Relaxed structures from a DFT study of the aqueous cleavage of the Si-O bond of SiF3-OSi(OH)3 (a cluster model of SiO2) by water (helped by ethylenediamine); 3 further explicit waters

They can include metastable forms and fragments. Learned potentials proposed many of the starting structures.

The reactants' complex (2 C, 3 F, 19 H, 2 N, 8 O and 2 Si atoms, singlet), relaxed in B3LYP-D4 in a continuum of water:
36
pbc="F F F"
O -0.101 0.866 0.473
Si 0.009 1.621 -0.924
O -0.912 2.964 -1.077
O -0.284 0.649 -2.209
O 1.567 2.218 -1.121
Si 3.121 2.008 -1.205
F 3.906 2.752 -0.044
F 3.712 2.595 -2.56
F 3.568 0.485 -1.16
O -3.236 2.912 0.333
N 0.945 -1.775 -2.124
C 1.336 -2.205 -0.773
C 0.15 -2.681 0.053
N -0.934 -1.667 0.132
O -2.765 -1.528 2.337
O 2.139 0.62 1.898
O -2.112 1.145 2.114
H -1.813 1.583 2.925
H -1.789 2.963 -0.614
H 0.136 -0.275 -2.196
H -2.957 2.273 1.035
H -3.97 2.479 -0.129
H 1.785 -1.559 -2.666
H 0.481 -2.539 -2.622
H 2.07 -3.03 -0.789
H 1.818 -1.353 -0.271
H -0.282 -3.603 -0.365
H 0.484 -2.892 1.078
H -0.56 -0.68 0.304
H -1.476 -1.629 -0.738
H -2.567 -0.559 2.365
H -2.433 -1.876 3.178
H 1.3 0.693 1.362
H 2.563 -0.189 1.577
H -1.604 -1.859 0.904
H -1.295 1.073 1.521

The products' complex (2 C, 3 F, 19 H, 2 N, 8 O and 2 Si atoms, singlet), relaxed in B3LYP-D4 in a continuum of water:
36
pbc="F F F"
O 0.873 -1.739 0.656
Si 1.741 -1.521 -0.657
O 1.902 -2.899 -1.562
O 3.303 -1.036 -0.407
O 1.03 -0.385 -1.645
Si 2.158 2.879 -0.032
F 2.817 1.448 0.623
F 1.513 4.32 -0.68
F 3.55 3.665 0.324
O -2.847 -2.466 -0.688
N -1.681 0.043 -1.121
C -1.99 1.021 -0.042
C -1.774 0.484 1.364
N -0.345 0.34 1.744
O 2.047 2.11 -1.516
O -0.976 -3.55 0.926
O 0.958 2.803 1.129
H 0.15 -0.495 1.26
H 1.371 -3.66 -1.289
H 3.363 -0.141 -0.018
H -2.199 -2.92 -0.085
H -3.674 -2.418 -0.184
H -0.652 -0.119 -1.255
H -2.146 -0.886 -0.952
H -3.051 1.286 -0.138
H -1.392 1.925 -0.219
H -2.265 -0.491 1.496
H -2.238 1.195 2.061
H -0.271 0.169 2.752
H 0.183 1.217 1.545
H 1.687 2.666 -2.224
H 1.427 0.523 -1.646
H -0.622 -4.397 0.618
H -2.031 0.396 -2.02
H -0.223 -2.882 0.812
H 0.304 3.515 1.072

An intermediate (2 C, 3 F, 19 H, 2 N, 8 O and 2 Si atoms, singlet), relaxed in B3LYP-D4 in a continuum of water:
36
pbc="F F F"
O 0.968 2.674 -2.248
Si 1.315 1.585 -1.079
O 0.266 1.635 0.168
O 2.797 1.988 -0.513
O 1.328 0.103 -1.744
Si 0.861 -1.467 -1.739
F -0.162 -1.22 -3.115
F 1.763 -2.485 -2.646
F 1.851 -1.853 -0.386
O -0.447 -2.003 -0.85
N -2.18 0.674 0.309
C -2.466 0.388 1.725
C -2.115 -1.033 2.136
N -0.69 -1.39 1.882
O 3.399 -0.183 1.103
O -0.593 1.349 -4.054
O 1.139 0.66 2.578
H 0.375 2.317 -2.956
H -0.671 1.197 0.132
H 3.174 1.324 0.11
H -0.452 -2.264 2.364
H -1.299 -1.93 -1.307
H -2.711 1.497 0.017
H -2.498 -0.092 -0.291
H -3.535 0.523 1.965
H -1.903 1.105 2.343
H -2.732 -1.764 1.593
H -2.305 -1.152 3.21
H -0.019 -0.655 2.219
H -0.522 -1.557 0.864
H 2.965 -0.885 0.573
H 4.29 -0.507 1.3
H -1.543 1.528 -3.994
H -0.487 0.425 -3.74
H 0.829 1.151 1.779
H 2.011 0.318 2.291

An intermediate (2 C, 3 F, 19 H, 2 N, 8 O and 2 Si atoms, singlet), relaxed in B3LYP-D4 in a continuum of water:
36
pbc="F F F"
O -1.27 -0.001 0.872
Si -0.324 -0.108 2.148
O -1.164 0.285 3.511
O 0.963 0.925 2.071
O 0.276 -1.629 2.365
Si 1.303 -2.794 1.894
F 2.9 -2.467 1.845
F 0.665 -4.173 1.306
F 1.468 -3.486 3.405
O -1.12 -2.017 -0.775
N -0.559 2.134 -0.574
C -0.849 2.083 -2.034
C -0.177 0.906 -2.721
N 1.289 0.954 -2.604
O -3.786 0.892 0.926
O 2.276 0.168 -0.231
O 1.311 -2.24 0.103
H -0.869 1.248 -0.048
H -0.714 0.189 4.363
H 1.539 0.786 1.282
H -1.288 -1.243 -0.146
H -1.684 -2.74 -0.463
H -1.04 2.93 -0.139
H 0.443 2.262 -0.393
H -1.938 2.006 -2.147
H -0.519 3.036 -2.474
H -0.512 0.919 -3.773
H -0.529 -0.038 -2.278
H 1.647 1.834 -2.986
H 1.698 0.215 -3.181
H -3.875 1.43 1.726
H -2.846 0.558 0.95
H 3.243 0.211 -0.285
H 1.922 0.531 -1.12
H 0.386 -2.228 -0.321
H 1.734 -1.338 -0.073

An intermediate (2 C, 3 F, 19 H, 2 N, 8 O and 2 Si atoms, singlet), relaxed in B3LYP-D4 in a continuum of water:
36
pbc="F F F"
O 2.066 -1.726 2.317
Si 0.618 -1.044 1.915
O 0.125 0.007 3.081
O -0.56 -2.194 1.901
O 0.765 -0.323 0.489
Si 1.975 0.024 -0.713
F 2.343 1.567 0.049
F 1.68 -1.512 -1.488
F 3.065 0.441 -1.981
O -0.416 -2.994 -0.717
N -1.66 -0.622 -1.816
C -2.698 0.233 -1.172
C -2.238 0.828 0.147
N -1.219 1.897 -0.038
O 3.287 -0.736 0.199
O 0.743 2.445 2.011
O 0.666 0.788 -1.663
H 2.722 -1.452 1.612
H 0.35 0.946 2.878
H -0.596 -2.677 1.043
H 0.42 -2.558 -1.01
H -0.427 -3.867 -1.135
H -0.732 -0.117 -1.906
H -1.962 -0.902 -2.756
H -2.968 1.023 -1.887
H -3.584 -0.389 -0.994
H -1.806 0.058 0.796
H -3.104 1.267 0.658
H -0.428 1.576 -0.665
H -0.776 2.179 0.856
H 3.976 -0.097 0.425
H -1.637 2.735 -0.459
H 1.068 3.256 2.429
H -1.465 -1.497 -1.291
H 1.414 2.192 1.332
H 0.994 1.246 -2.448
